Relaxed structures: Al0.125Ga0.875As0.25P0.75/Al0.5Ga0.5P on GaP(001)

Each layer is strained to the substrate's lattice, and an alloy is one quasirandom cell.

A superlattice of the two layers (Al16As7Ga32P41), relaxed in r2SCAN:
96
Lattice="7.6863 0 0 0 7.6863 0 0 0 33.0271" pbc="T T T"
Ga 3.845 7.671 0.625
Ga 7.685 7.682 0.64
Al 7.679 3.845 0.714
Ga 3.852 3.858 0.701
P 1.929 3.855 2.063
P 5.758 3.853 2.091
As 1.93 7.678 2.085
As 5.756 7.676 2.089
Al 1.97 1.979 3.46
Ga 5.719 1.964 3.482
Ga 1.924 5.711 3.501
Ga 5.761 5.721 3.519
As 0.012 1.944 4.869
P 3.834 1.944 4.878
P 0.008 5.741 4.874
P 3.834 5.744 4.875
Ga 0.042 7.645 6.247
Ga 3.801 7.684 6.211
Ga 3.842 3.847 6.269
Ga 0 3.883 6.305
P 1.929 3.849 7.64
P 5.757 3.852 7.643
P 1.931 7.68 7.638
As 5.756 7.68 7.639
Ga 1.923 1.929 8.999
Ga 5.765 1.97 9.038
Ga 5.759 5.719 9.048
Ga 1.93 5.758 9.006
P 0.011 1.946 10.383
P 3.835 1.944 10.384
P 0.01 5.741 10.383
P 3.835 5.742 10.382
Ga 0.001 0 11.701
Ga 3.842 7.678 11.694
Al 0.009 3.845 11.79
Ga 3.833 3.852 11.78
P 5.757 3.851 13.146
As 5.759 7.678 13.149
P 1.928 3.852 13.163
As 1.928 7.684 13.154
Al 1.968 1.969 14.549
Ga 5.719 1.968 14.542
Ga 1.924 5.724 14.581
Ga 5.761 5.718 14.575
As -0.001 1.93 15.947
P 7.684 5.75 15.943
P 3.845 5.751 15.943
P 3.846 1.936 15.952
Ga 3.847 3.849 17.327
Al 7.684 7.64 17.34
Ga 3.848 7.68 17.301
Ga 7.683 3.884 17.363
P 1.932 3.851 18.704
P 5.756 3.851 18.707
P 1.933 7.678 18.686
P 5.756 7.677 18.691
Al 1.925 1.919 20.051
Al 5.761 1.918 20.056
Al 1.932 5.766 20.066
Ga 5.75 5.765 20.069
P 0 1.919 21.419
P 3.842 1.92 21.425
P 3.841 5.768 21.442
P 7.685 5.768 21.422
Al 3.844 0.003 22.8
Al 7.685 -0.001 22.791
Al -0.001 3.844 22.785
Ga 3.845 3.843 22.796
P 1.92 0 24.157
P 5.766 0.001 24.158
P 1.92 3.842 24.155
P 5.767 3.842 24.156
Al 1.921 1.922 25.52
Ga 5.762 1.923 25.522
Ga 1.923 5.762 25.52
Ga 5.763 5.763 25.519
P 3.842 1.92 26.883
P 7.685 1.92 26.881
P -0.001 5.767 26.881
P 3.843 5.767 26.882
Al 7.685 0.001 28.249
Ga 3.845 3.844 28.239
Ga 7.684 3.844 28.235
Ga 3.846 7.685 28.25
P 1.921 0.003 29.617
P 5.766 0 29.617
P 1.92 3.841 29.598
P 5.766 3.839 29.599
Al 1.923 1.931 30.976
Al 5.763 1.928 30.976
Al 1.917 5.755 30.965
Ga 5.767 5.753 30.963
P 3.845 1.941 32.341
P 7.685 1.941 32.341
P 3.845 5.745 32.317
P 7.683 5.745 32.336
